Relaxed crystal structures

ErMn4Fe2Sn6 (Cmm2), relaxed in r2SCAN:
{"group": "Cmm2", "cell": {"a": 5.519, "b": 9.629, "c": 9.093}, "sites": [["Er", "2a", 0, 0, 0], ["Mn", "2b", 0, 0.5, 0.2455], ["Mn", "2b", 0, 0.5, 0.7525], ["Mn", "4c", 0.25, 0.25, 0.243], ["Fe", "4c", 0.25, 0.25, 0.7527], ["Sn", "2a", 0, 0, 0.3372], ["Sn", "2a", 0, 0, 0.6655], ["Sn", "4e", 0, 0.3326, 0.505], ["Sn", "4e", 0, 0.3333, 0.9949]]}

SrMnSn (P4/nmm), relaxed in r2SCAN:
{"group": "P4/nmm", "origin": 2, "cell": {"a": 4.675, "c": 7.704}, "sites": [["Sr", "2c", 0.25, 0.25, 0.6745], ["Mn", "2a", 0.75, 0.25, 0], ["Sn", "2c", 0.25, 0.25, 0.2109]]}

SrLaMn2Sn2 (P4mm), relaxed in r2SCAN:
{"group": "P4mm", "cell": {"a": 4.617, "c": 7.669}, "sites": [["La", "1a", 0, 0, 0.675], ["Sr", "1b", 0.5, 0.5, 0.328], ["Mn", "2c", 0.5, 0, -0.005], ["Sn", "1a", 0, 0, 0.2084], ["Sn", "1b", 0.5, 0.5, 0.7758]]}

SrLa3Mn4Sn4 (P4mm), relaxed in r2SCAN:
{"group": "P4mm", "cell": {"a": 6.446, "c": 7.765}, "sites": [["Sr", "1a", 0, 0, 0.665], ["La", "1b", 0.5, 0.5, 0.6694], ["La", "2c", 0.5, 0, 0.3388], ["Mn", "4d", 0.2521, 0.2521, 0.0052], ["Sn", "1a", 0, 0, 0.218], ["Sn", "1b", 0.5, 0.5, 0.2271], ["Sn", "2c", 0.5, 0, 0.789]]}

SrLa3Mn4Sn4 (P4/nmm), relaxed in r2SCAN:
{"group": "P4/nmm", "origin": 2, "cell": {"a": 4.535, "c": 31.342}, "sites": [["Sr", "2c", 0.25, 0.25, 0.5433], ["La", "2c", 0.25, 0.25, 0.039], ["La", "2c", 0.25, 0.25, 0.2882], ["La", "2c", 0.25, 0.25, 0.7897], ["Mn", "4f", 0.75, 0.25, 0.1246], ["Mn", "4f", 0.75, 0.25, 0.3736], ["Sn", "2c", 0.25, 0.25, 0.1787], ["Sn", "2c", 0.25, 0.25, 0.427], ["Sn", "2c", 0.25, 0.25, 0.6804], ["Sn", "2c", 0.25, 0.25, 0.9294]]}

BaLa2Mn3Sn3 (P4/nmm), relaxed in r2SCAN:
{"group": "P4/nmm", "origin": 2, "cell": {"a": 4.591, "c": 23.891}, "sites": [["Ba", "2c", 0.25, 0.25, 0.5603], ["La", "2c", 0.25, 0.25, 0.2136], ["La", "2c", 0.25, 0.25, 0.8903], ["Mn", "2a", 0.75, 0.25, 0], ["Mn", "4f", 0.75, 0.25, 0.3229], ["Sn", "2c", 0.25, 0.25, 0.0701], ["Sn", "2c", 0.25, 0.25, 0.391], ["Sn", "2c", 0.25, 0.25, 0.7476]]}

SrLa2Mn3Sn3 (P4/nmm), relaxed in r2SCAN:
{"group": "P4/nmm", "origin": 2, "cell": {"a": 4.548, "c": 23.489}, "sites": [["Sr", "2c", 0.25, 0.25, 0.5577], ["La", "2c", 0.25, 0.25, 0.218], ["La", "2c", 0.25, 0.25, 0.8861], ["Mn", "2a", 0.75, 0.25, 0], ["Mn", "4f", 0.75, 0.25, 0.3315], ["Sn", "2c", 0.25, 0.25, 0.072], ["Sn", "2c", 0.25, 0.25, 0.4027], ["Sn", "2c", 0.25, 0.25, 0.7405]]}

SrLa3Mn4Sn4 (Pm), relaxed in r2SCAN:
{"group": "Pm", "cell": {"a": 7.897, "b": 4.743, "c": 8.448, "beta": 89.2}, "sites": [["Sr", "1a", 0.015, 0, 0.685], ["La", "1a", 0.5181, 0, 0.7983], ["La", "1b", 1.0112, 0.5, 0.2834], ["La", "1b", 0.5121, 0.5, 0.1753], ["Mn", "1a", 0.1877, 0, 0.0613], ["Mn", "1a", 0.6632, 0, 0.4131], ["Mn", "1b", 0.8392, 0.5, 0.9145], ["Mn", "1b", 0.363, 0.5, 0.5565], ["Sn", "1a", 0.3001, 0, 0.3852], ["Sn", "1a", 0.8061, 0, 0.0919], ["Sn", "1b", 0.7245, 0.5, 0.5828], ["Sn", "1b", 0.2226, 0.5, 0.8856]]}

SrLa3Mn4Sn4 (P4/nmm), relaxed in r2SCAN:
{"group": "P4/nmm", "origin": 2, "cell": {"a": 4.535, "c": 62.677}, "sites": [["Sr", "2c", 0.25, 0.25, 0.4585], ["Sr", "2c", 0.25, 0.25, 0.5847], ["La", "2c", 0.25, 0.25, 0.0818], ["La", "2c", 0.25, 0.25, 0.2064], ["La", "2c", 0.25, 0.25, 0.331], ["La", "2c", 0.25, 0.25, 0.7079], ["La", "2c", 0.25, 0.25, 0.8326], ["La", "2c", 0.25, 0.25, 0.9572], ["Mn", "2a", 0.75, 0.25, 0], ["Mn", "2b", 0.75, 0.25, 0.5], ["Mn", "4f", 0.75, 0.25, 0.1246], ["Mn", "4f", 0.75, 0.25, 0.2492], ["Mn", "4f", 0.75, 0.25, 0.3737], ["Sn", "2c", 0.25, 0.25, 0.027], ["Sn", "2c", 0.25, 0.25, 0.1516], ["Sn", "2c", 0.25, 0.25, 0.2762], ["Sn", "2c", 0.25, 0.25, 0.4004], ["Sn", "2c", 0.25, 0.25, 0.5267], ["Sn", "2c", 0.25, 0.25, 0.6533], ["Sn", "2c", 0.25, 0.25, 0.7778], ["Sn", "2c", 0.25, 0.25, 0.9024]]}
